Relaxed point defects in ScTi4N6 (Cmcm)

Each is one defect in a periodic cell, named by the atoms that it adds and removes. Nearby atoms may have rearranged, and its site needn't be the most stable one. Unless it was free, the lattice is the bulk crystal's, which may come from another functional.

Ni in place of one Sc atom (N60NiSc9Ti40, net moment 1.5 μB), relaxed in r2SCAN:
110
Lattice="-7.3757 -4.93 0 7.3757 -4.93 0 0 0 15.2417" pbc="T T T"
Ti -2.949 -3.686 0.747
Ti 2.953 -3.686 0.747
Ti -1.464 -8.597 0.751
Ti 1.469 -8.597 0.751
Ti 0.002 -3.645 0.763
N 0.002 -7.19 1.181
N -2.935 -7.237 1.265
N 2.94 -7.237 1.265
N -1.473 -2.297 1.261
N 1.477 -2.297 1.261
Ti -4.406 -6.026 2.083
Ti -1.449 -6.03 2.095
Ti 1.454 -6.03 2.095
Ti 4.411 -6.026 2.083
Ti 0.002 -0.984 2.135
N -5.846 -4.65 2.373
N -2.948 -4.611 2.432
N 0.002 -4.593 2.438
N 2.952 -4.611 2.432
N 5.851 -4.65 2.373
N -4.389 -6.837 3.806
N -1.423 -6.812 3.825
N 1.428 -6.812 3.825
N 4.393 -6.837 3.806
Sc -4.541 -3.483 3.76
Sc -1.497 -3.482 3.79
Sc 1.502 -3.482 3.79
Sc 4.546 -3.483 3.76
N 0.002 -1.897 3.801
Ni 0.002 -8.096 4.556
N -5.89 -4.58 5.195
N -2.957 -4.588 5.172
N 0.002 -4.575 5.173
N 2.962 -4.588 5.172
N 5.894 -4.58 5.195
Ti -4.416 -6.006 5.508
Ti -1.478 -5.982 5.534
Ti 1.483 -5.982 5.534
Ti 4.421 -6.006 5.508
Ti 0.002 -1.021 5.461
N -1.471 -2.266 6.345
N 1.475 -2.266 6.345
N -2.95 -7.196 6.368
N 0.002 -7.174 6.421
N 2.954 -7.196 6.368
Ti 0.002 -3.628 6.848
Ti -1.485 -8.578 6.892
Ti 1.49 -8.578 6.892
Ti -2.945 -3.652 6.859
Ti 2.949 -3.652 6.859
N 0.002 -9.844 7.634
N -4.42 -4.916 7.633
N -1.475 -4.91 7.622
N 1.479 -4.91 7.622
N 4.425 -4.916 7.633
Ti -2.956 -6.197 8.378
Ti 0.002 -6.192 8.375
Ti 2.961 -6.197 8.378
Ti -1.469 -1.268 8.373
Ti 1.474 -1.268 8.373
N -1.476 -7.569 8.901
N 1.481 -7.569 8.901
N -2.948 -2.638 8.89
N 0.002 -2.638 8.885
N 2.952 -2.638 8.89
Ti 0.002 -8.789 9.715
Ti -4.42 -3.855 9.716
Ti -1.472 -3.852 9.71
Ti 1.477 -3.852 9.71
Ti 4.424 -3.855 9.716
N -5.898 -5.269 10.066
N -2.946 -5.266 10.068
N 0.002 -5.264 10.064
N 2.95 -5.266 10.067
N 5.903 -5.269 10.066
N 0.002 -7.981 11.428
Sc -4.423 -6.387 11.427
Sc -1.473 -6.39 11.425
Sc 1.478 -6.39 11.425
Sc 4.428 -6.387 11.428
N -4.419 -3.052 11.428
N 4.423 -3.053 11.428
N -1.472 -3.048 11.427
N 1.477 -3.048 11.427
Sc 0.002 -1.455 11.432
N -5.897 -5.282 12.789
N -2.941 -5.281 12.783
N 0.002 -5.267 12.779
N 2.945 -5.281 12.783
N 5.902 -5.282 12.789
Ti 0.002 -8.795 13.143
Ti -4.426 -3.867 13.147
Ti -1.467 -3.871 13.141
Ti 1.472 -3.871 13.141
Ti 4.431 -3.867 13.147
N -1.476 -7.584 13.948
N 1.481 -7.584 13.948
N -2.949 -2.654 13.964
N 0.002 -2.655 13.967
N 2.954 -2.654 13.964
Ti -2.946 -6.217 14.47
Ti 0.002 -6.22 14.491
Ti 2.95 -6.217 14.47
Ti -1.478 -1.286 14.486
Ti 1.483 -1.286 14.486
N -4.413 -4.94 15.209
N -1.474 -4.928 15.228
N 1.478 -4.928 15.228
N 4.417 -4.94 15.209
N 0.002 -0.009 15.224
